Relaxed point defects in RhInS3 (R3m)

Each is one defect in a periodic cell, named by the atoms that it adds and removes. Nearby atoms may have rearranged, and its site needn't be the most stable one. Unless it was free, the lattice is the bulk crystal's, which may come from another functional.

One S vacancy (In10Rh10S29, charge +2), loosely relaxed in r2SCAN+rVV10:
49
Lattice="-9.2315 3.1979 0 -1.8463 5.3298 -8.7949 -1.8463 -7.4617 -8.7949" pbc="T T T"
S -7.409 0.057 -16.562
S -11.088 0.028 -16.526
In -5.51 -3.255 -14.107
In -7.341 -0.079 -14.08
In -3.652 -0.054 -14.072
In -11.04 -0.043 -14.073
S -3.664 -4.305 -12.865
S -9.192 -1.134 -12.876
S -5.495 -1.133 -12.864
S -7.337 2.068 -12.897
S -3.658 2.094 -12.868
S -11.039 2.084 -12.848
S -9.265 -3.166 -9.957
S -5.572 -3.146 -9.977
S -11.108 0.023 -9.972
S -7.42 0.024 -9.956
S -9.234 3.211 -9.964
S -3.704 0.033 -9.945
S -11.087 6.416 -9.929
Rh -1.868 -7.435 -8.811
Rh -7.41 -4.208 -8.802
Rh -3.727 -4.208 -8.808
Rh -1.857 -1.058 -8.806
Rh -9.287 -1.046 -8.8
Rh -5.569 -1.022 -8.818
Rh -7.498 2.094 -8.79
Rh -3.594 2.101 -8.787
Rh -9.211 5.346 -8.809
Rh -5.55 5.482 -8.795
S -3.716 -2.092 -7.76
S -9.263 1.08 -7.759
S -5.556 1.139 -7.78
S -1.832 1.08 -7.756
S -7.359 4.265 -7.791
S -3.743 4.274 -7.772
S -1.884 -5.301 -7.733
S -7.41 -2.089 -7.736
In -7.358 -2.182 -5.284
In -3.654 -2.19 -5.318
In -9.19 1.028 -5.271
In -5.504 1.032 -5.323
In -1.829 1.031 -5.267
In -7.329 4.213 -5.325
S -3.675 -0.07 -4.09
S -7.336 -0.044 -4.08
S -5.503 3.143 -4.076
S -9.188 3.168 -4.089
S -5.545 1.113 -1.163
S -1.866 1.104 -1.159

One S vacancy (In10Rh10S29, charge -2), relaxed in r2SCAN+rVV10:
49
Lattice="-9.2315 3.1979 0 -1.8463 5.3298 -8.7949 -1.8463 -7.4617 -8.7949" pbc="T T T"
S -7.399 0.046 -16.553
S -11.108 0.058 -16.554
In -7.309 -0.194 -14.123
In -3.683 -0.185 -14.105
In -10.941 -0.142 -14.114
S -9.12 -1.352 -12.97
S -5.501 -1.35 -12.942
S -10.977 2.041 -12.935
S -7.336 1.961 -12.908
S -3.681 1.976 -12.922
S -3.464 -4.322 -12.759
S -9.222 -3.128 -9.983
S -5.561 -3.137 -9.954
S -7.401 0.06 -9.959
S -3.721 0.057 -9.951
S -9.283 3.262 -9.973
S -5.576 3.268 -9.995
S -11.134 6.469 -9.992
S -11.084 0.081 -9.944
Rh -1.879 -7.394 -8.836
Rh -7.406 -4.2 -8.79
Rh -3.707 -4.201 -8.795
Rh -9.239 -0.992 -8.787
Rh -5.56 -0.99 -8.781
Rh -1.871 -0.993 -8.771
Rh -7.407 2.217 -8.827
Rh -3.741 2.218 -8.824
Rh -9.273 5.405 -8.842
Rh -5.571 5.394 -8.843
S -7.443 4.359 -7.752
S -1.859 -5.279 -7.747
S -7.396 -2.07 -7.717
S -3.717 -2.074 -7.705
S -9.239 1.139 -7.701
S -5.571 1.152 -7.721
S -1.878 1.16 -7.717
S -3.712 4.359 -7.738
In -7.276 -2.118 -5.269
In -7.302 3.812 -5.255
In -3.679 -2.137 -5.249
In -9.17 0.987 -5.23
In -1.876 1.045 -5.24
In -5.535 1.649 -5.245
In -3.742 3.808 -5.22
S -7.231 0.007 -4.095
S -3.818 0.019 -4.139
S -9.382 3.076 -3.977
S -1.871 1.134 -1.187
S -5.578 1.153 -1.206

One S vacancy (In10Rh10S29, charge +1, atomic moments summing to 0.7 μB), loosely relaxed in r2SCAN+rVV10:
49
Lattice="-9.2315 3.1979 0 -1.8463 5.3298 -8.7949 -1.8463 -7.4617 -8.7949" pbc="T T T"
S -7.404 0.046 -16.55
S -11.092 0.026 -16.528
In -5.511 -3.26 -14.135
In -7.348 -0.07 -14.079
In -11.045 -0.041 -14.08
In -3.658 -0.044 -14.066
S -3.67 -4.305 -12.875
S -9.199 -1.137 -12.879
S -5.502 -1.145 -12.874
S -11.039 2.085 -12.851
S -7.343 2.075 -12.881
S -3.676 2.099 -12.843
S -9.26 -3.166 -9.951
S -5.567 -3.157 -9.968
S -11.102 0.028 -9.959
S -7.42 0.027 -9.962
S -3.697 0.023 -9.962
S -9.242 3.217 -9.963
S -11.079 6.42 -9.956
Rh -1.868 -7.434 -8.801
Rh -7.406 -4.22 -8.794
Rh -3.72 -4.22 -8.801
Rh -9.269 -1.04 -8.789
Rh -5.563 -1.024 -8.814
Rh -1.86 -1.046 -8.794
Rh -7.467 2.114 -8.78
Rh -3.63 2.119 -8.788
Rh -9.225 5.351 -8.802
Rh -5.55 5.449 -8.789
S -3.715 -2.097 -7.753
S -5.55 1.138 -7.797
S -7.356 4.268 -7.795
S -3.745 4.27 -7.795
S -1.876 -5.301 -7.726
S -7.402 -2.094 -7.737
S -9.257 1.084 -7.739
S -1.836 1.085 -7.744
In -7.356 -2.18 -5.29
In -3.662 -2.18 -5.313
In -9.202 1.02 -5.266
In -5.506 1.034 -5.341
In -1.817 1.022 -5.275
In -7.331 4.208 -5.335
S -3.678 -0.057 -4.088
S -7.33 -0.043 -4.085
S -5.497 3.144 -4.084
S -9.18 3.165 -4.082
S -5.554 1.109 -1.168
S -1.861 1.105 -1.169

One Rh vacancy (In10Rh9S30, charge -3), relaxed in r2SCAN+rVV10:
49
Lattice="-9.2315 3.1979 0 -1.8463 5.3298 -8.7949 -1.8463 -7.4617 -8.7949" pbc="T T T"
S -11.217 0.113 -16.687
S -7.429 0.043 -16.511
In -10.998 -0.054 -14.315
In -3.675 -0.04 -14.325
In -7.346 -0.078 -14.072
S -3.63 -4.243 -12.986
S -5.451 -1.155 -12.972
S -11.112 2.059 -12.981
S -9.244 -1.056 -12.853
S -3.695 1.984 -12.861
S -7.374 2.062 -12.842
S -8.899 -2.93 -10.185
S -11.107 6.06 -10.104
S -5.545 -3.117 -9.938
S -3.715 0.006 -9.904
S -11.094 0.054 -9.947
S -7.369 0.087 -9.905
S -9.23 3.194 -9.885
S -5.585 3.22 -9.905
Rh -7.404 -4.197 -8.829
Rh -3.737 -4.219 -8.809
Rh -9.236 -1.015 -8.805
Rh -3.704 2.149 -8.773
Rh -9.272 5.345 -8.767
Rh -5.596 5.377 -8.783
Rh -5.547 -1.019 -8.735
Rh -1.863 -1.047 -8.736
Rh -7.403 2.17 -8.695
S -1.863 -5.428 -7.918
S -3.622 4.372 -7.856
S -7.405 -2.091 -7.728
S -3.704 -2.121 -7.676
S -1.874 1.08 -7.675
S -9.258 1.082 -7.625
S -5.543 1.114 -7.618
S -7.41 4.308 -7.592
In -3.697 4.172 -5.477
In -7.371 -2.192 -5.286
In -3.664 -2.179 -5.241
In -9.216 1.015 -5.17
In -5.49 1.028 -5.176
In -1.784 1.006 -5.22
In -7.335 4.205 -5.15
S -7.342 -0.094 -3.999
S -3.624 -0.073 -3.975
S -5.431 3.178 -3.982
S -9.193 3.136 -3.914
S -2.295 1.328 -1.387
S -5.603 1.083 -1.142

One Rh vacancy (In10Rh9S30, charge -2, atomic moments summing to 0.7 μB), relaxed in r2SCAN+rVV10:
49
Lattice="-9.2315 3.1979 0 -1.8463 5.3298 -8.7949 -1.8463 -7.4617 -8.7949" pbc="T T T"
S -11.209 0.087 -16.645
S -7.444 0.055 -16.522
In -11.005 -0.06 -14.269
In -3.673 -0.042 -14.3
In -5.541 -3.277 -14.221
In -7.353 -0.071 -14.081
S -3.635 -4.257 -12.957
S -5.464 -1.135 -12.956
S -11.114 2.055 -12.959
S -9.231 -1.08 -12.852
S -3.688 1.989 -12.857
S -7.37 2.061 -12.845
S -8.962 -2.963 -10.128
S -11.09 6.09 -10.078
S -11.097 0.049 -9.959
S -5.554 -3.1 -9.94
S -3.708 0.012 -9.904
S -7.359 0.084 -9.91
S -9.229 3.191 -9.9
S -5.561 3.229 -9.916
Rh -7.432 -4.18 -8.837
Rh -3.746 -4.219 -8.825
Rh -9.235 -1.032 -8.822
Rh -3.682 2.163 -8.775
Rh -9.266 5.338 -8.778
Rh -5.58 5.391 -8.794
Rh -1.858 -1.052 -8.742
Rh -5.542 -1.011 -8.733
Rh -7.39 2.172 -8.717
S -1.879 -5.417 -7.895
S -3.639 4.364 -7.809
S -7.402 -2.08 -7.71
S -3.699 -2.119 -7.68
S -9.246 1.079 -7.654
S -1.862 1.073 -7.679
S -5.531 1.125 -7.634
S -7.395 4.307 -7.627
In -7.378 -2.199 -5.267
In -3.66 -2.189 -5.245
In -9.221 0.997 -5.201
In -5.493 1.025 -5.192
In -1.797 1.014 -5.228
In -7.333 4.199 -5.189
S -7.345 -0.085 -4.013
S -3.632 -0.075 -3.996
S -9.197 3.128 -3.969
S -5.451 3.167 -3.983
S -2.265 1.324 -1.366
S -5.608 1.093 -1.155

One In vacancy (In9Rh10S30, charge -3), relaxed in r2SCAN+rVV10:
49
Lattice="-9.2315 3.1979 0 -1.8463 5.3298 -8.7949 -1.8463 -7.4617 -8.7949" pbc="T T T"
S -11.094 0.039 -16.51
S -7.396 0.036 -16.504
In -5.488 -3.25 -14.095
In -11.032 -0.051 -14.067
In -7.286 0.114 -14.039
In -3.666 0.104 -14.033
S -7.112 2.22 -13.004
S -3.651 -4.371 -12.914
S -9.144 -1.117 -12.909
S -5.484 -1.14 -12.889
S -11.028 2.095 -12.917
S -3.816 2.171 -12.904
S -11.129 0.046 -9.955
S -7.442 0.048 -9.959
S -3.734 0.02 -9.959
S -5.568 3.234 -9.954
S -9.244 3.256 -9.976
S -11.098 6.438 -9.957
S -9.257 -3.151 -9.941
S -5.554 -3.147 -9.944
Rh -1.87 -7.422 -8.777
Rh -7.398 -4.213 -8.777
Rh -3.722 -4.186 -8.797
Rh -9.273 -1.016 -8.78
Rh -5.54 -1.041 -8.799
Rh -1.914 -1.038 -8.816
Rh -7.418 2.174 -8.793
Rh -3.721 2.16 -8.796
Rh -9.255 5.374 -8.792
Rh -5.56 5.368 -8.785
S -1.89 -5.29 -7.702
S -7.413 -2.077 -7.702
S -3.715 -2.085 -7.657
S -9.277 1.123 -7.729
S -5.571 1.101 -7.729
S -1.861 1.098 -7.733
S -7.407 4.303 -7.736
S -3.714 4.293 -7.739
In -5.407 0.868 -5.28
In -1.931 0.884 -5.276
In -9.36 0.973 -5.272
In -7.325 4.195 -5.301
In -7.204 -2.219 -5.239
S -3.66 -0.36 -4.264
S -7.396 -0.021 -4.147
S -5.476 3.086 -4.129
S -9.182 3.16 -4.117
S -5.552 1.118 -1.158
S -1.868 1.085 -1.162

One interstitial S atom (In10Rh10S31, charge -2), loosely relaxed in r2SCAN+rVV10:
51
Lattice="-9.2315 3.1979 0 -1.8463 5.3298 -8.7949 -1.8463 -7.4617 -8.7949" pbc="T T T"
S -7.513 0.034 -16.579
S -11.142 0.084 -16.629
In -3.435 -0.07 -14.28
In -5.379 -3.278 -14.181
In -10.86 0.013 -14.185
In -7.259 0.243 -14.072
S -5.357 -1.126 -13.108
S -3.501 -4.366 -13.027
S -9.055 -1.094 -12.939
S -11.076 1.999 -12.782
In -8.772 2.973 -12.42
S -6.625 1.71 -12.089
S -9.334 -3.171 -10.143
S -5.657 -3.147 -10.079
S -3.787 0.048 -10.052
S -11.335 0.102 -10.123
S -7.517 -0.001 -10.041
S -11.149 6.422 -10.025
S -9.269 3.251 -9.946
S -5.582 3.278 -9.946
Rh -9.391 -1.022 -9.059
Rh -7.486 -4.175 -8.939
Rh -3.849 -4.192 -8.888
Rh -5.682 -1.046 -8.933
Rh -1.981 -1.033 -8.916
Rh -7.446 2.148 -8.841
Rh -3.756 2.164 -8.845
Rh -9.285 5.416 -8.845
Rh -5.602 5.387 -8.827
S -1.946 -5.275 -7.898
S -7.65 -2.012 -7.909
S -9.332 1.044 -7.883
S -3.752 -2.039 -7.83
S -5.62 1.055 -7.818
S -1.91 1.093 -7.797
S -3.734 4.304 -7.804
S -7.43 4.311 -7.749
S -6.189 -2.701 -5.998
In -9.024 0.863 -5.478
In -5.462 0.838 -5.387
In -1.751 0.936 -5.376
In -3.776 -2.33 -5.264
In -7.239 4.222 -5.311
S -1.666 -3.277 -4.266
S -9.11 3.045 -4.247
S -5.377 3.059 -4.235
S -3.58 -0.119 -4.135
S -7.273 0.122 -3.925
S -1.964 1.12 -1.25
S -5.581 1.095 -1.218
Rh -0.086 0.054 -0.12

One interstitial S atom (In10Rh10S31, charge -1, atomic moments summing to 0.7 μB), loosely relaxed in r2SCAN+rVV10:
51
Lattice="-9.2315 3.1979 0 -1.8463 5.3298 -8.7949 -1.8463 -7.4617 -8.7949" pbc="T T T"
S -11.03 0.08 -16.652
In -5.473 -3.227 -14.154
In -10.93 0.065 -14.201
In -7.343 0.244 -14.224
In -3.661 -0.004 -14.146
S -3.575 -4.303 -13.033
S -5.563 -1.095 -13.016
S -9.109 -1.036 -12.987
S -3.667 2.106 -12.923
S -11.317 1.965 -12.695
S -7.041 1.906 -12.367
In -9.185 3.131 -12.356
S -5.491 -3.211 -10.189
S -9.286 -3.143 -10.115
S -3.631 0.042 -10.061
S -11.056 0.018 -10.043
S -7.459 0.032 -10.04
S -5.507 3.197 -9.978
S -11.068 6.401 -9.995
S -9.205 3.222 -9.862
Rh -7.367 -4.249 -9.038
Rh -5.531 -1.073 -9.025
Rh -3.699 -4.248 -8.94
Rh -9.255 -1.06 -8.86
Rh -11.086 2.123 -8.857
Rh -5.514 5.338 -8.864
Rh -7.342 2.117 -8.821
Rh -3.661 2.136 -8.834
Rh -9.198 5.386 -8.824
S -7.332 -2.155 -8.039
S -5.558 -5.298 -7.909
S -3.71 -2.109 -7.898
S -1.866 -5.32 -7.803
S -5.527 0.998 -7.848
S -1.831 1.069 -7.759
S -3.666 4.282 -7.794
S -9.216 1.042 -7.749
S -7.338 4.283 -7.739
S -6.679 -2.523 -6.131
In -3.859 -2.363 -5.416
In -5.55 0.835 -5.406
In -9.197 0.967 -5.317
In -1.849 0.984 -5.328
In -7.303 4.245 -5.294
S -3.676 -0.182 -4.202
S -5.445 3.045 -4.241
S -9.188 3.157 -4.164
S -7.363 0.238 -3.876
S -5.516 1.01 -1.26
S -1.848 1.058 -1.272
Rh -9.232 3.228 -0.095

One interstitial Rh atom (In10Rh11S30, charge +3), loosely relaxed in r2SCAN+rVV10:
51
Lattice="-9.2315 3.1979 0 -1.8463 5.3298 -8.7949 -1.8463 -7.4617 -8.7949" pbc="T T T"
Rh -3.72 -2.114 -17.466
S -7.394 0.061 -16.55
S -11.057 -0.006 -16.514
In -11.036 -0.04 -14.06
In -7.338 -0.039 -14.098
In -3.661 -0.054 -14.043
In -5.505 -3.233 -13.83
S -11.023 2.102 -12.867
S -7.334 2.118 -12.914
S -3.601 -4.367 -12.8
S -9.172 -1.093 -12.836
S -5.506 -1.032 -12.777
S -5.584 -3.159 -10.035
S -11.101 0.027 -10.041
S -7.406 0.033 -10.023
S -3.73 0.101 -10
S -9.23 3.228 -10.047
S -9.312 -3.211 -9.94
S -5.354 3.335 -9.915
S -11.304 6.553 -9.901
Rh -3.717 -4.169 -8.902
Rh -5.579 -1.017 -8.864
Rh -1.868 -1.026 -8.885
Rh -7.461 2.115 -8.877
Rh -9.184 5.313 -8.874
Rh -7.405 -4.246 -8.834
Rh -9.277 -1.038 -8.842
Rh -3.717 2.166 -8.708
Rh -5.566 5.327 -8.679
S -3.713 -2.114 -7.894
S -9.252 1.101 -7.852
S -7.412 -2.103 -7.798
S -1.827 1.072 -7.813
S -1.881 -5.235 -7.726
S -5.58 1.063 -7.703
S -7.469 4.251 -7.733
S -3.728 4.273 -7.496
In -3.702 -2.222 -5.459
In -7.354 -2.181 -5.35
In -9.125 1.036 -5.406
In -1.783 1.09 -5.403
In -5.539 1.039 -5.233
In -7.332 4.252 -5.231
S -3.563 -0.109 -4.166
S -1.803 -3.096 -4.121
S -7.385 -0.068 -4.073
S -9.286 3.109 -4.052
S -5.565 3.116 -3.953
Rh -1.853 -1.062 -2.599
S -5.502 1.056 -1.168
S -1.871 0.811 -1.102

One interstitial Rh atom (In10Rh11S30, charge +1), loosely relaxed in r2SCAN+rVV10:
51
Lattice="-9.2315 3.1979 0 -1.8463 5.3298 -8.7949 -1.8463 -7.4617 -8.7949" pbc="T T T"
S -11.133 0.148 -16.645
In -11.016 -0.098 -14.203
In -3.656 -0.033 -14.214
In -7.273 -0.181 -13.723
S -10.857 2.099 -13.188
S -3.581 -4.457 -12.992
In -5.791 2.825 -12.954
S -9.28 -1.305 -12.934
S -5.258 -1.317 -12.842
S -3.5 1.892 -12.685
S -7.585 1.351 -11.791
S -9.364 -3.055 -10.109
S -5.628 -3.013 -10.13
S -11.19 0.205 -10.115
S -3.711 0.159 -10.027
S -7.467 0.274 -9.975
S -9.287 3.34 -9.968
S -5.598 3.348 -9.957
S -11.139 6.53 -10.021
Rh -7.469 -4.093 -8.965
Rh -9.392 -0.9 -8.984
Rh -5.562 -0.904 -8.974
Rh -1.925 -7.314 -8.883
Rh -3.809 -4.049 -8.945
Rh -1.901 -0.915 -8.857
Rh -9.296 5.475 -8.855
Rh -7.456 2.317 -8.77
Rh -3.731 2.275 -8.848
Rh -5.605 5.493 -8.825
S -7.502 -1.93 -7.964
S -5.655 -5.125 -7.916
S -1.934 -5.15 -7.881
S -3.842 -1.938 -7.807
S -9.338 1.176 -7.768
S -5.555 1.19 -7.761
S -1.902 1.193 -7.778
S -7.454 4.431 -7.759
S -3.736 4.413 -7.769
Rh -4.752 -3.586 -6.525
In -6.943 -2.456 -5.576
In -1.783 0.821 -5.356
In -7.351 4.054 -5.353
In -3.61 4.084 -5.351
In -9.198 0.812 -5.332
In -5.447 0.883 -5.327
S -7.267 -0.321 -4.266
S -9.166 2.956 -4.14
S -5.481 3.049 -4.149
S -3.621 -0.059 -3.998
S -5.605 1.174 -1.246
S -1.934 1.193 -1.241

One interstitial Rh atom (In10Rh11S30, charge +2, atomic moments summing to 0.9 μB), loosely relaxed in r2SCAN+rVV10:
51
Lattice="-9.2315 3.1979 0 -1.8463 5.3298 -8.7949 -1.8463 -7.4617 -8.7949" pbc="T T T"
Rh -3.722 -2.124 -17.463
S -7.392 0.056 -16.556
S -11.058 -0.002 -16.51
In -11.019 -0.047 -14.06
In -7.335 -0.039 -14.106
In -3.651 -0.035 -14.044
In -5.502 -3.234 -13.857
S -11.017 2.103 -12.872
S -7.329 2.12 -12.914
S -3.597 -4.364 -12.812
S -9.156 -1.104 -12.846
S -5.495 -1.033 -12.791
S -5.587 -3.16 -10.033
S -11.1 0.023 -10.042
S -7.419 0.036 -10.009
S -3.738 0.093 -10
S -9.237 3.235 -10.032
S -9.312 -3.215 -9.941
S -5.421 3.296 -9.917
S -11.284 6.529 -9.904
Rh -3.719 -4.176 -8.899
Rh -5.583 -1.023 -8.854
Rh -1.87 -1.026 -8.885
Rh -9.209 5.328 -8.863
Rh -7.406 -4.248 -8.83
Rh -9.28 -1.045 -8.837
Rh -7.449 2.134 -8.848
Rh -3.73 2.16 -8.717
Rh -5.568 5.323 -8.7
S -3.717 -2.118 -7.889
S -7.415 -2.108 -7.789
S -9.263 1.091 -7.848
S -1.84 1.075 -7.817
S -1.887 -5.243 -7.725
S -5.588 1.067 -7.705
S -7.462 4.266 -7.733
S -3.735 4.264 -7.517
In -3.692 -2.205 -5.452
In -9.119 1.063 -5.411
In -1.762 1.087 -5.411
In -7.347 -2.161 -5.341
In -5.526 1.05 -5.235
In -7.342 4.21 -5.227
S -3.554 -0.09 -4.171
S -1.792 -3.082 -4.117
S -7.385 -0.05 -4.069
S -9.29 3.112 -4.038
S -5.532 3.121 -3.935
Rh -1.855 -1.054 -2.601
S -5.511 1.055 -1.169
S -1.867 0.804 -1.11

One interstitial In atom (In11Rh10S30, charge +3), loosely relaxed in r2SCAN+rVV10:
51
Lattice="-9.2315 3.1979 0 -1.8463 5.3298 -8.7949 -1.8463 -7.4617 -8.7949" pbc="T T T"
Rh -3.693 -2.099 -17.454
S -11.052 0.01 -16.459
S -7.398 0.08 -16.477
In -3.645 -0.154 -14.099
In -11.003 -0.061 -13.999
In -7.319 -0.039 -14.018
In -5.491 -3.268 -13.834
S -7.326 2.139 -12.876
S -3.59 -4.395 -12.772
S -9.15 -1.127 -12.782
S -5.468 -1.072 -12.759
S -11.02 2.094 -12.831
S -11.119 0.018 -10.054
S -5.601 -3.172 -10.01
S -7.432 0.027 -10.029
S -3.743 0.106 -10.008
S -9.238 3.245 -10.034
S -9.295 -3.224 -9.93
S -5.486 3.293 -9.844
S -11.142 6.478 -9.818
Rh -3.731 -4.176 -8.865
Rh -9.274 -1.046 -8.861
Rh -5.595 -1.019 -8.869
Rh -1.879 -1.027 -8.903
Rh -7.457 2.135 -8.873
Rh -7.404 -4.238 -8.791
Rh -9.196 5.338 -8.833
Rh -3.714 2.159 -8.708
Rh -5.557 5.369 -8.661
S -3.729 -2.084 -7.909
S -9.265 1.096 -7.906
S -7.418 -2.086 -7.776
S -5.599 1.075 -7.755
S -1.838 1.064 -7.831
S -1.87 -5.238 -7.733
S -7.444 4.27 -7.736
S -3.711 4.279 -7.499
In -3.739 -2.246 -5.504
In -9.133 0.979 -5.49
In -1.804 1.127 -5.444
In -7.359 -2.186 -5.323
In -5.618 1.08 -5.308
In -7.257 4.278 -5.277
S -1.816 -3.185 -4.259
S -3.641 -0.076 -4.309
S -9.237 3.117 -4.24
S -7.407 -0.049 -4.076
S -5.552 3.104 -3.948
In -1.847 -1.06 -2.534
S -5.498 1.083 -1.123
S -1.863 0.997 -1.023

One interstitial In atom (In11Rh10S30, charge +1), relaxed in r2SCAN+rVV10:
51
Lattice="-9.2315 3.1979 0 -1.8463 5.3298 -8.7949 -1.8463 -7.4617 -8.7949" pbc="T T T"
Rh -3.686 -2.106 -17.537
S -11.069 0.021 -16.483
S -7.396 0.052 -16.479
In -3.639 -0.124 -14.122
In -5.48 -3.265 -13.972
In -11.002 -0.057 -14.033
In -7.314 -0.036 -14.029
S -7.334 2.121 -12.856
S -3.605 -4.361 -12.817
S -9.152 -1.115 -12.806
S -5.464 -1.108 -12.81
S -11.03 2.085 -12.836
S -9.261 -3.216 -9.96
S -5.582 -3.175 -9.977
S -11.132 0.024 -10.009
S -7.443 0.032 -10.009
S -3.742 0.066 -10.006
S -9.247 3.247 -9.988
S -5.595 3.236 -9.893
S -11.035 6.383 -9.908
Rh -1.889 -1.027 -8.864
Rh -7.4 -4.239 -8.78
Rh -3.719 -4.192 -8.8
Rh -9.276 -1.053 -8.845
Rh -5.594 -1.03 -8.85
Rh -7.447 2.134 -8.817
Rh -3.718 2.144 -8.77
Rh -9.21 5.348 -8.763
Rh -5.556 5.359 -8.715
S -1.863 -5.302 -7.758
S -7.421 -2.09 -7.756
S -3.734 -2.059 -7.819
S -9.293 1.07 -7.839
S -5.592 1.083 -7.782
S -1.858 1.077 -7.802
S -7.383 4.258 -7.71
S -3.69 4.27 -7.627
In -3.736 -2.166 -5.415
In -9.164 0.978 -5.431
In -1.834 1.084 -5.4
In -7.358 -2.18 -5.302
In -5.631 1.107 -5.349
In -7.231 4.264 -5.286
S -9.189 3.152 -4.257
S -1.836 -3.225 -4.24
S -3.721 0.003 -4.234
S -7.391 -0.041 -4.071
S -5.491 3.131 -3.971
In -1.837 -1.053 -2.472
S -5.516 1.081 -1.12
S -1.878 1.124 -1.079

One interstitial In atom (In11Rh10S30, charge +2, atomic moments summing to 0.8 μB), relaxed in r2SCAN+rVV10:
51
Lattice="-9.2315 3.1979 0 -1.8463 5.3298 -8.7949 -1.8463 -7.4617 -8.7949" pbc="T T T"
Rh -3.693 -2.103 -17.488
S -11.061 0.016 -16.468
S -7.398 0.069 -16.473
In -3.638 -0.144 -14.106
In -10.998 -0.063 -14.014
In -7.314 -0.036 -14.019
In -5.483 -3.265 -13.894
S -7.324 2.134 -12.865
S -3.593 -4.383 -12.792
S -9.147 -1.126 -12.792
S -5.464 -1.088 -12.778
S -11.016 2.088 -12.834
S -5.595 -3.174 -9.995
S -11.127 0.019 -10.035
S -7.439 0.028 -10.023
S -3.745 0.089 -10.012
S -9.244 3.251 -10.015
S -9.283 -3.222 -9.942
S -5.539 3.271 -9.866
S -11.096 6.439 -9.861
Rh -9.277 -1.048 -8.854
Rh -5.597 -1.022 -8.859
Rh -1.886 -1.026 -8.888
Rh -7.453 2.135 -8.852
Rh -7.404 -4.238 -8.785
Rh -3.727 -4.186 -8.836
Rh -9.206 5.344 -8.8
Rh -3.719 2.153 -8.741
Rh -5.56 5.364 -8.681
S -3.733 -2.072 -7.872
S -9.28 1.086 -7.88
S -7.422 -2.087 -7.768
S -5.599 1.082 -7.773
S -1.851 1.071 -7.82
S -1.867 -5.268 -7.741
S -7.417 4.258 -7.718
S -3.703 4.272 -7.554
In -3.738 -2.204 -5.469
In -9.147 0.981 -5.468
In -1.813 1.104 -5.427
In -7.351 -2.179 -5.314
In -5.625 1.094 -5.332
In -7.238 4.264 -5.277
S -1.826 -3.207 -4.258
S -3.678 -0.036 -4.275
S -9.21 3.133 -4.246
S -7.4 -0.04 -4.073
S -5.518 3.11 -3.951
In -1.845 -1.057 -2.508
S -5.506 1.08 -1.119
S -1.873 1.052 -1.044

S in place of one Rh atom (In10Rh9S31, charge +1), loosely relaxed in r2SCAN+rVV10:
50
Lattice="-9.2315 3.1979 0 -1.8463 5.3298 -8.7949 -1.8463 -7.4617 -8.7949" pbc="T T T"
S -7.41 0.056 -16.545
S -10.971 -0.029 -16.361
In -7.35 -0.046 -14.091
In -3.639 -0.024 -13.999
In -5.531 -3.264 -13.933
In -11.004 -0.068 -13.935
S -7.347 2.099 -12.905
S -3.652 -4.358 -12.811
S -9.122 -1.159 -12.792
S -5.504 -1.088 -12.832
S -11.004 2.108 -12.825
S -3.669 2.152 -12.845
S -9.291 -3.207 -9.998
S -5.579 -3.176 -10.008
S -11.108 0.03 -10.001
S -7.414 0.038 -10.016
S -3.718 0.072 -10.01
S -9.263 3.274 -10.004
S -5.552 3.257 -9.974
S -11.102 6.509 -9.979
Rh -1.875 -1.016 -8.852
Rh -7.411 -4.246 -8.796
Rh -3.707 -4.222 -8.818
Rh -9.268 -1.032 -8.837
Rh -5.569 -1.02 -8.844
Rh -7.413 2.179 -8.845
Rh -3.738 2.197 -8.806
Rh -9.23 5.393 -8.79
Rh -5.557 5.355 -8.79
S -7.405 -2.089 -7.775
S -3.722 -2.096 -7.811
S -9.253 1.096 -7.824
S -5.562 1.104 -7.8
S -1.872 1.107 -7.775
S -7.41 4.305 -7.796
S -1.864 -5.13 -7.619
S -3.843 4.225 -7.563
In -3.658 -2.189 -5.357
In -9.23 1.004 -5.372
In -7.35 -2.175 -5.332
In -1.841 1.04 -5.342
In -5.529 1.067 -5.338
In -7.341 4.245 -5.336
S -9.211 3.151 -4.179
S -7.372 -0.034 -4.138
S -3.689 -0.045 -4.148
S -5.585 3.136 -4
S -5.552 1.107 -1.168
S -1.849 1.072 -1.18
S -9.267 3.217 -0.198

S in place of one Rh atom (In10Rh9S31, charge +3), loosely relaxed in r2SCAN+rVV10:
50
Lattice="-9.2315 3.1979 0 -1.8463 5.3298 -8.7949 -1.8463 -7.4617 -8.7949" pbc="T T T"
S -7.41 0.046 -16.524
S -10.994 -0.02 -16.421
In -7.356 -0.032 -14.058
In -5.537 -3.244 -13.964
In -3.658 -0.018 -13.982
In -11.047 -0.039 -13.947
S -7.342 2.105 -12.874
S -3.659 2.153 -12.866
S -3.677 -4.346 -12.828
S -9.169 -1.144 -12.834
S -5.515 -1.095 -12.819
S -11.027 2.114 -12.813
S -9.244 -3.186 -9.983
S -5.569 -3.178 -9.953
S -11.106 0.013 -9.992
S -7.414 0.022 -9.996
S -3.715 0.058 -9.998
S -9.27 3.266 -10.001
S -5.538 3.258 -9.994
S -11.095 6.482 -9.955
Rh -1.874 -1.03 -8.85
Rh -7.408 2.181 -8.872
Rh -3.691 -4.26 -8.822
Rh -7.419 -4.238 -8.809
Rh -9.265 -1.063 -8.837
Rh -5.562 -1.021 -8.849
Rh -3.72 2.204 -8.818
Rh -9.246 5.397 -8.812
Rh -5.535 5.367 -8.824
S -3.713 -2.104 -7.79
S -9.243 1.093 -7.823
S -5.559 1.111 -7.804
S -1.869 1.096 -7.776
S -7.404 4.299 -7.81
S -1.862 -5.185 -7.658
S -7.399 -2.09 -7.748
S -3.811 4.254 -7.634
In -9.212 1.016 -5.368
In -7.353 -2.175 -5.29
In -3.666 -2.17 -5.328
In -1.841 1.03 -5.329
In -5.531 1.056 -5.335
In -7.368 4.243 -5.345
S -9.212 3.153 -4.161
S -7.371 -0.026 -4.122
S -3.692 -0.028 -4.127
S -5.58 3.154 -4.049
S -5.549 1.112 -1.166
S -1.868 1.091 -1.164
S -9.243 3.199 -0.173
